Relaxed crystal structures

CsCrO3F (Cc), relaxed in r2SCAN:
{"group": "Cc", "cell": {"a": 8.129, "b": 7.954, "c": 8.24, "beta": 118.37}, "sites": [["Cs", "4a", 0, 0.14, 0], ["Cr", "4a", 0.0139, 0.3456, 0.5032], ["O", "4a", 0.0998, 0.225, 0.4066], ["O", "4a", 0.1725, 0.4665, 0.6481], ["O", "4a", 0.4233, 0.2658, 0.1022], ["F", "4a", 0.3376, 0.0286, 0.8349]]}

RhOF (P42/m), relaxed in r2SCAN:
{"group": "P4_2/m", "cell": {"a": 6.681, "c": 3.083}, "sites": [["Rh", "4j", 0.233, 0.2314, 0], ["O", "4j", 0.9472, 0.2676, 0], ["F", "4j", 0.5544, 0.2435, 0]]}

PtRhO3F (Pm), relaxed in r2SCAN:
{"group": "Pm", "cell": {"a": 4.597, "b": 3.11, "c": 4.595, "beta": 92.01}, "sites": [["Rh", "1a", 0, 0, 0], ["Pt", "1b", 0.4698, 0.5, 0.5285], ["O", "1a", 0.3406, 0, 0.2807], ["O", "1a", 0.6237, 0, 0.7638], ["O", "1b", 0.1224, 0.5, 0.7651], ["F", "1b", 0.8258, 0.5, 0.2457]]}

RhOF (P21/c), relaxed in r2SCAN:
{"group": "P2_1/c", "cell": {"a": 6.314, "b": 4.684, "c": 5.454, "beta": 124.23}, "sites": [["Rh", "4e", 0.2283, 0.0192, 0.9822], ["O", "4e", 0.1221, 0.1312, 0.246], ["F", "4e", 0.3848, 0.6658, 0.2664]]}

IrOF (Pmn21), relaxed in r2SCAN:
{"group": "Pmn2_1", "cell": {"a": 3.169, "b": 4.719, "c": 4.616}, "sites": [["Ir", "2a", 0, 0.2794, 0], ["O", "2a", 0, 0.6113, 0.2595], ["F", "2a", 0, 0.9006, 0.7412]]}
